Relaxed structures: Fm-3m YP(100) on F-43m SiGe(110)

4 cells of YP(100) on 3 of SiGe(110), with [001] along [001]; the film is strained by +3.5% and −2.5% in the plane and +0.1% along its normal. The learned potential PET-MAD placed the film on the substrate, for up to three pairs of terminations. DFT then relaxed up to 6 Å on each side of the interface, with the rest of the substrate held and the rest of the film rigid, and the same atoms of each slab alone.

The interface (36 Ge, 6 H, 20 P, 36 Si and 20 Y atoms), relaxed in r2SCAN+rVV10:
118
Lattice="0 5.5305 0 -11.7319 0 0 0 0 50.4" pbc="T T F"
H -11.718 0.519 6.936
H -7.808 0.519 6.936
H -3.897 0.519 6.936
H -9.77 3.64 6.906
H -5.859 3.64 6.906
H -1.949 3.64 6.906
Si -11.725 1.399 8.143
Si -7.814 1.399 8.143
Si -3.903 1.399 8.143
Ge -9.769 2.748 8.158
Ge -5.858 2.748 8.158
Ge -1.948 2.748 8.158
Ge -11.725 0.002 10.078
Ge -7.814 0.002 10.078
Ge -3.903 0.002 10.078
Si -9.771 4.153 10.077
Si -5.86 4.153 10.077
Si -1.95 4.153 10.077
Si -11.729 1.384 12.031
Si -7.819 1.384 12.031
Si -3.908 1.384 12.031
Ge -9.773 2.767 12.033
Ge -5.862 2.767 12.033
Ge -1.952 2.767 12.033
Ge -7.821 0 13.987
Ge -3.911 0 13.987
Ge 0 0 13.987
Si -9.777 4.148 13.987
Si -5.866 4.148 13.987
Si -1.955 4.148 13.987
Si -7.821 1.383 15.942
Si -3.911 1.383 15.942
Si 0 1.383 15.942
Ge -9.777 2.765 15.942
Ge -5.866 2.765 15.942
Ge -1.955 2.765 15.942
Ge -7.821 0 17.897
Ge -3.911 0 17.897
Ge 0 0 17.897
Si -9.777 4.148 17.897
Si -5.866 4.148 17.897
Si -1.955 4.148 17.897
Si -7.821 1.383 19.853
Si -3.911 1.383 19.853
Si 0 1.383 19.853
Ge -9.777 2.765 19.853
Ge -5.866 2.765 19.853
Ge -1.955 2.765 19.853
Ge -7.821 0 21.808
Ge -3.911 0 21.808
Ge 0 0 21.808
Si -9.777 4.148 21.808
Si -5.866 4.148 21.808
Si -1.955 4.148 21.808
Si -7.821 1.383 23.763
Si -3.911 1.383 23.763
Si 0 1.383 23.763
Ge -9.777 2.765 23.763
Ge -5.866 2.765 23.763
Ge -1.955 2.765 23.763
Si -9.778 4.196 25.653
Ge -7.79 5.512 25.686
Ge -0.035 5.512 25.686
Ge -3.912 0.006 25.759
Si -5.838 4.121 25.776
Si -1.986 4.121 25.775
Ge -9.779 2.783 27.525
Si -11.718 1.416 27.574
Si -7.84 1.416 27.575
Si -3.913 1.336 27.788
Ge -5.875 2.733 27.782
Ge -1.951 2.733 27.782
Ge -11.567 0.157 29.54
Ge -7.992 0.155 29.54
Si -9.78 4.112 29.459
Si -6.123 4.183 29.74
Si -1.703 4.183 29.74
Ge -3.913 5.384 29.757
P -3.913 0.865 31.946
P -6.754 3.578 31.924
P -1.071 3.579 31.924
Y -6.939 0.847 32.157
Y -0.886 0.848 32.157
Y -9.778 3.587 32.227
Y -3.913 3.601 32.169
P -9.779 0.866 32.259
P -6.817 0.833 34.931
P -1.009 0.833 34.931
P -3.913 3.578 34.912
Y -9.778 0.838 34.987
Y -3.913 0.808 34.966
P -9.779 3.604 34.985
Y -6.829 3.603 34.979
Y -0.997 3.603 34.979
P -9.778 0.829 37.778
Y -6.846 0.829 37.778
P -3.913 0.829 37.778
Y -0.98 0.829 37.778
Y -9.778 3.594 37.778
P -6.846 3.594 37.778
Y -3.913 3.594 37.778
P -0.98 3.594 37.778
Y -9.774 0.829 40.622
P -6.848 0.831 40.594
Y -3.908 0.829 40.622
P -0.982 0.831 40.594
P -9.781 3.597 40.594
Y -6.841 3.595 40.622
P -3.915 3.597 40.594
Y -0.975 3.595 40.622
Y -6.843 0.83 43.343
Y -0.977 0.83 43.343
Y -9.776 3.595 43.343
Y -3.91 3.595 43.343
P -9.775 0.831 43.467
P -3.909 0.831 43.467
P -6.842 3.596 43.467
P -0.976 3.596 43.467

The strained slab of Fm-3m YP(100) alone (20 P and 20 Y atoms), relaxed in r2SCAN+rVV10:
40
Lattice="0 5.5305 0 -11.7319 0 0 0 0 25.6" pbc="T T F"
P -9.775 0.828 7.111
P -3.909 0.828 7.111
P -6.842 3.593 7.111
P -0.976 3.593 7.111
Y -6.843 0.827 7.234
Y -0.977 0.827 7.234
Y -9.775 3.592 7.234
Y -3.91 3.592 7.234
Y -9.777 0.826 9.955
P -6.846 0.828 9.983
Y -3.911 0.826 9.955
P -0.98 0.828 9.983
P -9.778 3.594 9.983
Y -6.844 3.591 9.955
P -3.913 3.594 9.983
Y -0.978 3.591 9.955
P -9.777 0.826 12.801
Y -6.844 0.826 12.801
P -3.911 0.826 12.801
Y -0.978 0.826 12.801
Y -9.777 3.591 12.801
P -6.844 3.591 12.801
Y -3.911 3.591 12.801
P -0.978 3.591 12.801
Y -9.773 0.826 15.645
P -6.846 0.828 15.617
Y -3.906 0.826 15.645
P -0.98 0.828 15.617
P -9.779 3.594 15.617
Y -6.84 3.591 15.645
P -3.913 3.594 15.617
Y -0.974 3.591 15.645
Y -6.841 0.827 18.366
Y -0.975 0.827 18.366
Y -9.774 3.592 18.366
Y -3.908 3.592 18.366
P -9.773 0.828 18.489
P -3.907 0.828 18.489
P -6.84 3.593 18.489
P -0.974 3.593 18.489
